Relaxed structures from a DFT study of these cases:
- 1-octanethiol adsorbed on bare Ru(0001)
- the reaction OctSH → C8H17S* + H* (by S-H scission; OctSH = 1-octanethiol) on bare Ru(0001)
- the reaction OctSH → C8H17S* + H* (by C-H scission; OctSH = 1-octanethiol) on bare Ru(0001)

They can include metastable forms and reference structures, such as a clean host or a free molecule. Learned potentials proposed many of the starting structures, and made any amorphous part.

A slab (C8H18Ru100S), relaxed in r2SCAN+rVV10 with the first 50 atoms held:
127
Lattice="13.485 0 0 -6.7425 11.6784 0 0 0 30" pbc="T T F"
Ru 0 1.557 6
Ru 2.697 1.557 6
Ru 5.394 1.557 6
Ru 8.091 1.557 6
Ru 10.788 1.557 6
Ru -1.348 3.893 6
Ru 1.348 3.893 6
Ru 4.045 3.893 6
Ru 6.742 3.893 6
Ru 9.44 3.893 6
Ru -2.697 6.228 6
Ru 0 6.228 6
Ru 2.697 6.228 6
Ru 5.394 6.228 6
Ru 8.091 6.228 6
Ru -4.045 8.564 6
Ru -1.348 8.564 6
Ru 1.348 8.564 6
Ru 4.045 8.564 6
Ru 6.742 8.564 6
Ru -5.394 10.9 6
Ru -2.697 10.9 6
Ru 0 10.9 6
Ru 2.697 10.9 6
Ru 5.394 10.9 6
Ru 1.348 0.779 8.126
Ru 4.045 0.779 8.126
Ru 6.742 0.779 8.126
Ru 9.44 0.779 8.126
Ru 12.136 0.779 8.126
Ru 0 3.114 8.126
Ru 2.697 3.114 8.126
Ru 5.394 3.114 8.126
Ru 8.091 3.114 8.126
Ru 10.788 3.114 8.126
Ru -1.348 5.45 8.126
Ru 1.348 5.45 8.126
Ru 4.045 5.45 8.126
Ru 6.742 5.45 8.126
Ru 9.44 5.45 8.126
Ru -2.697 7.786 8.126
Ru 0 7.786 8.126
Ru 2.697 7.786 8.126
Ru 5.394 7.786 8.126
Ru 8.091 7.786 8.126
Ru -4.045 10.121 8.126
Ru -1.348 10.121 8.126
Ru 1.348 10.121 8.126
Ru 4.045 10.121 8.126
Ru 6.742 10.121 8.126
Ru 0.005 1.552 10.238
Ru 5.392 1.561 10.243
Ru 10.788 1.559 10.245
Ru 1.346 3.903 10.247
Ru 6.741 3.893 10.249
Ru 8.088 6.229 10.248
Ru -1.349 8.565 10.25
Ru -5.396 10.899 10.244
Ru -2.694 10.902 10.246
Ru 5.393 10.892 10.246
Ru 2.696 1.552 10.252
Ru 8.094 1.553 10.258
Ru -1.353 3.898 10.25
Ru 4.059 3.897 10.254
Ru 9.442 3.895 10.251
Ru -2.698 6.233 10.254
Ru 0.001 6.231 10.254
Ru 2.695 6.232 10.251
Ru 5.395 6.229 10.257
Ru -4.046 8.56 10.256
Ru 1.351 8.56 10.25
Ru 4.043 8.565 10.254
Ru 6.744 8.559 10.263
Ru 0.002 10.896 10.254
Ru 2.696 10.9 10.252
Ru 4.073 0.746 12.289
Ru 6.728 0.792 12.323
Ru 9.439 0.787 12.321
Ru 12.12 0.759 12.346
Ru -0.014 3.147 12.328
Ru 2.716 3.121 12.298
Ru 5.434 3.105 12.288
Ru 8.089 3.123 12.303
Ru 10.739 3.147 12.292
Ru 6.762 5.442 12.292
Ru 9.439 5.45 12.303
Ru -1.359 5.468 12.303
Ru 1.321 5.486 12.29
Ru 4.051 5.456 12.311
Ru -2.697 7.786 12.302
Ru -0.003 7.785 12.305
Ru 2.684 7.799 12.297
Ru 5.396 7.797 12.315
Ru 8.098 7.791 12.304
Ru -4.038 10.107 12.296
Ru -1.358 10.118 12.302
Ru 1.35 10.103 12.325
Ru 4.048 10.115 12.3
Ru 6.746 10.087 12.291
Ru 1.401 0.752 12.363
H 8.082 0.001 13.385
H 3.241 2.812 14.097
S -0.404 1.804 14.18
H 4.194 5.032 14.341
C 1.129 0.946 14.523
H 5.261 7.267 14.497
H 1.74 3.672 14.744
H -5.874 11.639 14.918
C 2.582 3.024 15.001
H -1.022 2.161 15.364
C 3.854 5.164 15.405
H 2.944 5.773 15.365
C 2.096 1.66 15.459
H 2.957 0.993 15.589
C 5.162 7.325 15.606
H 4.254 7.913 15.779
H 6.47 9.041 15.762
C 3.536 3.77 15.93
H 7.298 7.49 15.894
H 4.462 3.194 16.046
H 5.909 5.343 15.995
C 4.974 5.903 16.118
C 6.385 8.028 16.163
H 1.635 1.768 16.453
H 3.083 3.853 16.925
H 4.767 5.931 17.196
H 6.34 8.096 17.253
